Relaxed structures: Fm-3m Pb(100) on F-43m ZnS(110)

10 cells of Pb(100) on 6 of ZnS(110), with [021] along [001]; the film is strained by +2.7% and −3.2% in the plane and +0.7% along its normal. The learned potential PET-MAD placed the film on the substrate, for up to three pairs of terminations. DFT then relaxed up to 6 Å on each side of the interface, with the rest of the substrate held and the rest of the film rigid, and the same atoms of each slab alone.

The interface (Pb50S60Zn60), relaxed in r2SCAN+rVV10:
170
Lattice="0 10.7409 0 -11.3925 0 0 0 0 43.2" pbc="T T F"
S -7.597 4.121 6.72
S -3.799 4.121 6.72
S -0.002 4.121 6.72
S -7.597 9.491 6.72
S -3.799 9.491 6.72
S -0.002 9.491 6.72
Zn -9.497 3.067 7.285
Zn -5.699 3.067 7.285
Zn -1.902 3.067 7.285
Zn -9.497 8.438 7.285
Zn -5.699 8.438 7.285
Zn -1.902 8.438 7.285
Zn -11.391 5.366 8.66
Zn -7.593 5.366 8.66
Zn -3.796 5.366 8.66
Zn -11.391 10.737 8.66
Zn -7.593 10.737 8.66
Zn -3.796 10.737 8.66
S -9.493 1.343 8.762
S -5.695 1.343 8.762
S -1.898 1.343 8.762
S -9.493 6.714 8.762
S -5.695 6.714 8.762
S -1.898 6.714 8.762
S -11.391 4.047 10.619
S -7.594 4.047 10.619
S -3.796 4.047 10.619
S -11.391 9.418 10.619
S -7.594 9.418 10.619
S -3.796 9.418 10.619
Zn -9.493 2.696 10.668
Zn -5.695 2.696 10.668
Zn -1.898 2.696 10.668
Zn -9.493 8.066 10.668
Zn -5.695 8.066 10.668
Zn -1.898 8.066 10.668
Zn -7.595 0 12.539
Zn -3.797 0 12.539
Zn 0 0 12.539
S -9.494 1.343 12.539
S -5.696 1.343 12.539
S -1.899 1.343 12.539
Zn -7.595 5.37 12.539
Zn -3.797 5.37 12.539
Zn 0 5.37 12.539
S -9.494 6.713 12.539
S -5.696 6.713 12.539
S -1.899 6.713 12.539
Zn -9.494 2.685 14.437
Zn -5.696 2.685 14.437
Zn -1.899 2.685 14.437
S -7.595 4.028 14.437
S -3.797 4.028 14.437
S 0 4.028 14.437
Zn -9.494 8.056 14.437
Zn -5.696 8.056 14.437
Zn -1.899 8.056 14.437
S -7.595 9.398 14.437
S -3.797 9.398 14.437
S 0 9.398 14.437
Zn -7.595 0 16.336
Zn -3.797 0 16.336
Zn 0 0 16.336
S -9.494 1.343 16.336
S -5.696 1.343 16.336
S -1.899 1.343 16.336
Zn -7.595 5.37 16.336
Zn -3.797 5.37 16.336
Zn 0 5.37 16.336
S -9.494 6.713 16.336
S -5.696 6.713 16.336
S -1.899 6.713 16.336
Zn -9.494 2.685 18.235
Zn -5.696 2.685 18.235
Zn -1.899 2.685 18.235
S -7.595 4.028 18.235
S -3.797 4.028 18.235
S 0 4.028 18.235
Zn -9.494 8.056 18.235
Zn -5.696 8.056 18.235
Zn -1.899 8.056 18.235
S -7.595 9.398 18.235
S -3.797 9.398 18.235
S 0 9.398 18.235
Zn -11.387 0 20.139
Zn -3.793 0.003 20.132
S -9.489 1.342 20.132
S -5.697 1.337 20.123
S -1.892 1.344 20.126
Zn -7.602 5.383 20.105
Zn -3.804 5.373 20.133
Zn -0.003 5.373 20.134
S -9.498 6.72 20.134
S -5.699 6.72 20.145
S -1.906 6.713 20.125
Zn -7.593 10.731 20.146
Zn -5.701 2.682 22.015
Zn -1.889 2.683 22.032
S -7.618 4.002 21.998
S -3.799 4.007 22.019
Zn -9.498 8.071 22.041
Zn -1.898 8.067 22.018
S -7.576 9.386 22.047
S -0.001 9.396 22.03
Zn -9.531 2.651 22.059
S -11.39 4.043 22.059
Zn -5.673 8.042 22.077
S -3.803 9.411 22.051
Zn -7.567 5.677 23.509
Zn -3.845 0.212 23.762
Zn -11.344 5.591 23.763
Zn -7.626 0.05 23.892
S -9.552 1.313 23.927
S -5.775 1.433 23.946
S -1.909 1.371 23.912
Zn -3.75 5.392 23.861
S -1.89 6.782 23.919
S -5.628 6.736 23.998
S -9.439 6.84 23.998
Zn -0.053 10.682 23.98
Pb -0.027 8.92 26.331
Pb -5.869 3.158 26.417
Pb -2.718 4.304 26.434
Pb -3.213 7.625 26.547
Pb -7.912 9.546 26.53
Pb -9.149 2.314 26.597
Pb -1.08 1.301 26.746
Pb -10.749 5.141 26.686
Pb -4.512 10.577 26.692
Pb -7.097 6.376 26.759
Pb -9.47 7.43 28.833
Pb -6.83 1.034 28.893
Pb -3.49 2.174 28.942
Pb -10.144 10.708 28.877
Pb -4.717 5.374 28.96
Pb -1.328 6.361 29.001
Pb -5.714 8.557 28.977
Pb -2.196 9.688 29.009
Pb -8.027 4.313 29.222
Pb -0.001 3.215 29.267
Pb -1.203 1.071 31.512
Pb -9.178 2.145 31.512
Pb -5.76 3.219 31.512
Pb -2.342 4.293 31.512
Pb -10.317 5.367 31.512
Pb -6.899 6.441 31.512
Pb -3.482 7.516 31.512
Pb -0.064 8.589 31.512
Pb -8.039 9.664 31.512
Pb -4.621 10.738 31.512
Pb -6.902 1.068 34.089
Pb -3.484 2.143 34.089
Pb -0.066 3.217 34.089
Pb -8.041 4.291 34.089
Pb -4.623 5.365 34.089
Pb -1.205 6.439 34.089
Pb -9.18 7.513 34.089
Pb -5.762 8.587 34.089
Pb -2.345 9.661 34.089
Pb -10.319 10.735 34.089
Pb -1.204 1.071 36.473
Pb -9.179 2.145 36.473
Pb -5.761 3.219 36.473
Pb -2.344 4.293 36.473
Pb -10.318 5.367 36.473
Pb -6.901 6.441 36.473
Pb -3.483 7.516 36.473
Pb -0.065 8.59 36.473
Pb -8.04 9.664 36.473
Pb -4.622 10.738 36.473

The strained slab of Fm-3m Pb(100) alone (Pb50), relaxed in r2SCAN+rVV10:
50
Lattice="0 10.7409 0 -11.3925 0 0 0 0 23.04" pbc="T T F"
Pb -1.222 1.068 6.604
Pb -9.197 2.142 6.604
Pb -5.779 3.216 6.604
Pb -2.361 4.29 6.604
Pb -10.336 5.364 6.604
Pb -6.918 6.438 6.604
Pb -3.501 7.512 6.604
Pb -0.083 8.586 6.604
Pb -8.058 9.66 6.604
Pb -4.64 10.734 6.604
Pb -6.919 1.067 8.944
Pb -3.501 2.141 8.944
Pb -0.083 3.215 8.944
Pb -8.058 4.289 8.944
Pb -4.64 5.363 8.944
Pb -1.223 6.437 8.944
Pb -9.197 7.511 8.944
Pb -5.78 8.585 8.944
Pb -2.362 9.659 8.944
Pb -10.337 10.733 8.944
Pb -1.221 1.067 11.513
Pb -9.196 2.141 11.513
Pb -5.778 3.215 11.513
Pb -2.361 4.289 11.513
Pb -10.335 5.363 11.513
Pb -6.918 6.437 11.513
Pb -3.5 7.511 11.513
Pb -0.082 8.585 11.513
Pb -8.057 9.659 11.513
Pb -4.639 10.733 11.513
Pb -6.92 1.064 14.089
Pb -3.502 2.138 14.089
Pb -0.084 3.212 14.089
Pb -8.059 4.287 14.089
Pb -4.641 5.361 14.089
Pb -1.223 6.435 14.089
Pb -9.198 7.509 14.089
Pb -5.78 8.583 14.089
Pb -2.363 9.657 14.089
Pb -10.337 10.731 14.089
Pb -1.222 1.067 16.474
Pb -9.197 2.141 16.474
Pb -5.779 3.215 16.474
Pb -2.362 4.289 16.474
Pb -10.336 5.363 16.474
Pb -6.919 6.437 16.474
Pb -3.501 7.511 16.474
Pb -0.083 8.585 16.474
Pb -8.058 9.66 16.474
Pb -4.64 10.734 16.474
